Relaxed surfaces of Al5As3S3 (Cm)

Miller indices refer to the conventional cell with roughly a = 6.7 Å, b = 11.5 Å, c = 6.7 Å, beta = 109.5°. A slab's termination, or an adsorbate's site, needn't be the most stable one. Unless it was free, the lattice is the bulk crystal's, which may come from another functional.

A (010) slab (10 Al, 6 As and 6 S atoms), relaxed in r2SCAN+rVV10:
22
Lattice="6.5693 0 0 -2.2773 6.2728 0 0 0 23.512" pbc="T T F"
S 5.123 1.041 6.308
As 1.265 3.901 6.582
Al -0.788 2.872 7.286
Al 1.215 6.206 7.318
Al 2.223 3.098 8.685
As 1.833 0.736 8.818
S 4.425 3.858 8.831
As 1.103 3.985 10.74
Al 3.104 0.145 10.761
S 5.326 0.831 10.799
Al 5.409 3.121 10.766
S 2.041 0.831 12.713
Al 2.124 3.121 12.746
Al 6.389 0.145 12.751
As 4.388 3.985 12.772
As 5.117 0.736 14.694
S 1.14 3.858 14.681
Al -1.061 3.098 14.827
Al 2.496 2.872 16.226
Al -2.07 6.206 16.194
As 4.549 3.901 16.93
S 1.839 1.041 17.203

A (13-3) slab (30 Al, 18 As and 18 S atoms), relaxed in r2SCAN+rVV10 with the first 22 atoms held:
66
Lattice="11.3835 0 0 -3.6744 10.7903 0 0 0 23.7802" pbc="T T F"
Al 1.981 2.76 10.835
Al -0.499 9.912 10.805
S 3.801 1.354 10.939
As 8.973 3.107 10.93
As 2.349 5.109 10.924
As 7.727 6.674 10.909
S 1.341 8.533 10.928
Al 6.944 4.404 10.979
Al 5.784 8.092 11.043
S 6.463 10.26 11.005
Al 8.257 0.783 11.053
Al 3.873 5.401 12.727
As 6.721 0.599 12.847
As 0.716 2.164 12.831
Al 2.679 9.04 12.757
S 5.713 4.022 12.851
S -0.548 5.75 12.927
S 4.499 7.634 12.861
As -1.712 9.387 12.853
Al 7.642 10.684 12.901
Al 10.157 3.582 12.966
Al 8.955 7.063 12.976
S 5.905 9.814 5.986
As 10.221 2.788 6.538
As 3.693 1.438 6.769
As 2.582 4.802 6.821
S 7.744 6.657 6.985
Al 9.054 0.79 7.187
Al 1.447 2.599 7.208
S 1.333 8.475 7.216
Al 6.16 8.108 7.291
Al -0.375 10.028 7.518
Al 1.022 6.267 7.733
As 7.123 0.524 8.839
Al 8.902 7.152 8.814
Al 4.927 1.793 8.894
Al -1.113 3.484 8.862
S 5.722 3.945 9.049
Al 3.761 5.171 8.978
As 4.557 7.547 9.006
Al 2.654 9.029 9.042
As -2.088 9.504 8.998
S -0.668 5.772 9.078
S 0.623 2.05 9.266
Al 8.201 0.869 14.746
S 3.807 1.305 14.804
S 8.873 3.106 14.781
Al 7.016 4.471 14.797
As 2.614 4.857 14.784
As 7.343 6.868 14.785
As 1.409 8.414 14.755
S 6.435 10.293 14.803
Al 0.568 6.134 14.93
Al -0.462 9.924 14.866
Al 1.803 2.544 15.064
Al -2.198 7.221 16.175
Al 0.267 0.322 16.298
Al 5.435 1.803 16.28
Al 3.054 8.958 16.423
Al 4.168 5.478 16.48
S -1.815 9.436 16.676
S -0.58 5.942 16.816
As 7.262 0.423 16.993
As 5.978 4.011 16.98
As 0.668 2.389 17.127
S 4.203 7.43 17.483

A (010) slab (15 Al, 9 As and 9 S atoms), relaxed in r2SCAN+rVV10 with the first 17 atoms held:
33
Lattice="6.5693 0 0 -2.2773 6.2728 0 0 0 29.2419" pbc="T T F"
Al 3.239 0.133 10.771
S 5.447 0.787 10.791
As 1.114 3.973 10.822
Al -0.045 0.133 12.741
S 2.162 0.787 12.721
As 4.399 3.973 12.69
Al 2.171 3.059 12.775
As 5.183 0.704 14.621
Al -1.016 3.042 14.621
S 1.123 3.872 14.621
Al -0.045 0.133 16.501
S 2.162 0.787 16.521
Al 2.171 3.059 16.466
As 4.399 3.973 16.552
As 1.114 3.973 18.42
Al 3.239 0.133 18.471
S 5.447 0.787 18.451
S 5.192 1.014 6.313
As 1.315 3.877 6.621
Al -0.76 2.867 7.273
Al 1.277 6.193 7.326
Al 2.239 3.088 8.75
S 4.455 3.843 8.82
As 1.923 0.712 8.857
Al 5.449 3.082 10.728
Al 5.449 3.082 18.514
As 1.923 0.712 20.385
S 4.455 3.843 20.422
Al 2.239 3.088 20.492
Al 1.277 6.193 21.915
Al -0.76 2.867 21.969
As 1.315 3.877 22.621
S 5.192 1.014 22.929
